Relaxed structures: I4/mmm In(110) on P63/m LaBr3(10-10)

10 cells of In(110) on 3 of LaBr3(10-10), with [1-10] along [1-213]; the film is strained by +0.2% and −2.4% in the plane and +2.7% along its normal. The learned potential PET-MAD placed the film on the substrate, for up to three pairs of terminations. DFT then relaxed up to 6 Å on each side of the interface, with the rest of the substrate held and the rest of the film rigid, and the same atoms of each slab alone.

The interface (Br54In50La18), relaxed in r2SCAN+rVV10:
122
Lattice="4.5152 7.973 0 -9.0303 7.973 0 0 0 44.8" pbc="T T F"
Br -3.385 4.936 6.632
Br 1.13 4.936 6.632
Br -3.385 12.909 6.632
Br -7.9 9.798 8.099
Br -3.385 9.798 8.099
Br 1.13 9.798 8.099
La -1.125 4.005 8.413
La -5.64 11.977 8.413
La -1.125 11.977 8.413
Br -5.64 7.08 8.708
Br -1.125 7.08 8.708
Br 3.391 7.08 8.708
Br -3.386 4.815 10.369
Br 1.129 4.815 10.369
Br -3.386 12.788 10.369
La -7.902 7.946 10.648
La -3.387 7.946 10.648
La 1.128 7.946 10.648
Br -1.13 2.066 10.887
Br -5.645 10.039 10.887
Br -1.13 10.039 10.887
Br -5.644 6.712 12.356
Br -1.129 6.712 12.356
Br 3.386 6.712 12.356
Br -7.901 9.234 13.546
Br -3.386 9.234 13.546
Br 1.129 9.234 13.546
Br -3.386 5.865 15.014
Br 1.129 5.865 15.014
Br -3.386 13.838 15.014
La -5.644 7.973 15.253
La -1.129 7.973 15.253
La 3.386 7.973 15.253
Br -1.129 3.139 15.609
Br -5.644 11.113 15.609
Br -1.129 11.113 15.609
Br -7.901 8.82 17.198
Br -3.386 8.82 17.198
Br 1.129 8.82 17.198
La -3.386 3.986 17.554
La 1.129 3.986 17.554
La -3.386 11.96 17.554
Br -5.644 6.095 17.794
Br -1.129 6.095 17.794
Br 3.386 6.095 17.794
Br -1.129 2.725 19.261
Br -5.644 10.698 19.261
Br -1.129 10.698 19.261
Br -3.386 5.248 20.451
Br 1.129 5.248 20.451
Br -3.386 13.221 20.451
Br -7.898 9.89 21.912
Br -3.391 9.891 21.907
Br 1.132 9.889 21.919
La -1.126 4.024 22.169
La -5.648 11.997 22.17
La -1.127 11.99 22.167
Br -5.646 7.162 22.375
Br -1.121 7.17 22.387
Br 3.382 7.166 22.392
Br -3.381 4.87 24.089
Br 1.13 4.879 24.104
Br -3.391 12.841 24.096
La -7.898 7.967 24.336
La -3.386 7.979 24.33
La 1.128 7.991 24.37
Br -1.116 2.161 24.751
Br -5.647 10.123 24.764
Br -1.135 10.141 24.756
Br -5.628 6.878 26.027
Br -1.15 6.917 26.041
Br 3.396 6.913 26.053
In -0.45 2.382 28.849
In -4.536 4.645 28.808
In -2.283 9.057 28.84
In 0.944 9.496 28.751
In -6.322 11.324 28.818
In -3.221 12.18 28.757
In 1.475 6.347 29.001
In -8.287 7.35 29.035
In -1.503 5.401 29.097
In -5.308 8.298 29.123
In -6.403 6.044 31.24
In -3.401 6.84 31.205
In -0.399 7.648 31.226
In 2.95 8.357 31.17
In -1.125 10.836 31.249
In -5.237 13.311 31.171
In -2.576 3.435 31.276
In 0.608 4.393 31.313
In -7.397 9.334 31.316
In -4.208 10.26 31.292
In -1.935 2.106 33.906
In 1.225 2.903 33.906
In -2.838 5.295 33.906
In 0.322 6.092 33.906
In 3.483 6.889 33.906
In -6.902 7.687 33.906
In -3.741 8.484 33.906
In -0.581 9.281 33.906
In -4.644 11.673 33.906
In -1.484 12.47 33.906
In 0.097 0.902 36.266
In -0.806 4.091 36.266
In 2.355 4.889 36.266
In -4.87 6.483 36.266
In -1.709 7.281 36.266
In 1.452 8.078 36.266
In -5.772 9.672 36.266
In -2.612 10.47 36.266
In 0.549 11.267 36.266
In -3.515 13.659 36.266
In -1.935 2.104 38.647
In 1.226 2.901 38.647
In -2.838 5.293 38.647
In 0.323 6.09 38.647
In 3.483 6.888 38.647
In -6.902 7.685 38.647
In -3.741 8.482 38.647
In -0.58 9.279 38.647
In -4.644 11.671 38.647
In -1.483 12.469 38.647

The strained slab of I4/mmm In(110) alone (In50), relaxed in r2SCAN+rVV10:
50
Lattice="4.5152 7.973 0 -9.0303 7.973 0 0 0 23.04" pbc="T T F"
In -0.536 2.442 6.682
In -4.599 4.833 6.682
In -1.439 5.631 6.682
In 1.722 6.428 6.682
In -5.502 8.023 6.682
In -2.342 8.82 6.682
In 0.819 9.617 6.682
In -6.405 11.212 6.682
In -3.245 12.009 6.682
In -4.148 15.198 6.682
In -2.567 3.636 9.062
In 0.594 4.433 9.062
In -6.631 6.028 9.062
In -3.47 6.825 9.062
In -0.31 7.623 9.062
In 2.851 8.42 9.062
In -7.534 9.217 9.062
In -4.373 10.014 9.062
In -1.212 10.812 9.062
In -5.276 13.204 9.062
In -0.535 2.442 11.52
In -4.599 4.833 11.52
In -1.438 5.631 11.52
In 1.723 6.428 11.52
In -5.502 8.023 11.52
In -2.341 8.82 11.52
In 0.819 9.617 11.52
In -6.405 11.212 11.52
In -3.244 12.009 11.52
In -4.147 15.198 11.52
In -2.566 3.63 13.881
In 0.595 4.427 13.881
In -6.63 6.022 13.881
In -3.469 6.819 13.881
In -0.308 7.617 13.881
In 2.852 8.414 13.881
In -7.533 9.211 13.881
In -4.372 10.008 13.881
In -1.212 10.806 13.881
In -5.275 13.198 13.881
In -0.535 2.44 16.261
In -4.598 4.832 16.261
In -1.437 5.629 16.261
In 1.723 6.426 16.261
In -5.501 8.021 16.261
In -2.34 8.818 16.261
In 0.82 9.616 16.261
In -6.404 11.21 16.261
In -3.244 12.007 16.261
In -4.147 15.197 16.261
